Relaxed structures: Immm LiC(101) on F-43m GaAs(110)

3 cells of LiC(101) on 2 of GaAs(110), with [11-1] along [1-10]; the film is strained by +1.6% and −4.1% in the plane and +0.7% along its normal. The learned potential PET-MAD placed the film on the substrate, for up to three pairs of terminations. DFT then relaxed up to 6 Å on each side of the interface, with the rest of the substrate held and the rest of the film rigid, and the same atoms of each slab alone.

The strained slab of Immm LiC(101) alone (42 C and 42 Li atoms), relaxed in r2SCAN+rVV10:
84
Lattice="3.9949 0 0 0 11.2994 0 0 0 33.6" pbc="T T F"
Li 2.457 1.699 7.279
Li 3.788 5.466 7.279
Li 1.125 9.232 7.279
C 0.365 0.981 7.811
C 2.419 3.733 7.819
C 1.696 4.747 7.811
C 3.751 7.499 7.819
C 3.028 8.513 7.811
C 1.087 11.266 7.819
Li 0.291 2.99 8.548
Li 1.623 6.756 8.548
Li 2.955 10.523 8.548
Li 0.853 0.555 10.095
Li 2.184 4.322 10.095
Li 3.516 8.088 10.095
C 0.776 2.562 10.811
C 0.054 3.577 10.818
C 2.107 6.329 10.811
C 1.386 7.344 10.818
C 3.439 10.095 10.811
C 2.717 11.11 10.818
Li 2.637 1.815 11.539
Li 3.969 5.581 11.539
Li 1.305 9.348 11.539
Li 0.552 3.137 13.078
Li 1.884 6.904 13.078
Li 3.215 10.67 13.078
C 3.214 1.427 13.808
C 2.349 2.321 13.797
C 0.55 5.193 13.808
C 3.68 6.087 13.797
C 1.882 8.96 13.808
C 1.017 9.854 13.797
Li 1.019 0.616 14.527
Li 2.351 4.382 14.527
Li 3.682 8.149 14.527
Li 2.89 1.965 16.071
Li 0.226 5.732 16.071
Li 1.558 9.498 16.071
C 1.556 0.255 16.801
C 0.691 1.149 16.791
C 2.888 4.021 16.801
C 2.023 4.915 16.791
C 0.225 7.788 16.801
C 3.355 8.681 16.791
Li 0.693 3.21 17.521
Li 2.025 6.977 17.521
Li 3.357 10.743 17.521
Li 1.232 0.793 19.064
Li 2.564 4.56 19.064
Li 3.895 8.326 19.064
C 1.23 2.849 19.794
C 0.366 3.743 19.784
C 2.562 6.616 19.794
C 1.697 7.51 19.784
C 3.894 10.382 19.794
C 3.029 11.276 19.784
Li 3.031 2.038 20.514
Li 0.367 5.805 20.514
Li 1.699 9.571 20.514
Li 0.935 3.357 22.048
Li 2.266 7.123 22.048
Li 3.598 10.889 22.048
C 3.523 1.602 22.76
C 2.799 2.613 22.774
C 0.86 5.369 22.76
C 0.136 6.379 22.774
C 2.192 9.135 22.76
C 1.467 10.146 22.774
Li 1.396 0.861 23.5
Li 2.728 4.627 23.5
Li 0.065 8.394 23.5
Li 3.286 2.184 25.047
Li 0.622 5.95 25.047
Li 1.954 9.717 25.047
C 1.898 0.437 25.78
C 1.172 1.447 25.758
C 3.23 4.203 25.78
C 2.504 5.214 25.758
C 0.567 7.97 25.78
C 3.835 8.98 25.758
Li 1.151 3.49 26.318
Li 2.483 7.256 26.318
Li 3.814 11.023 26.318
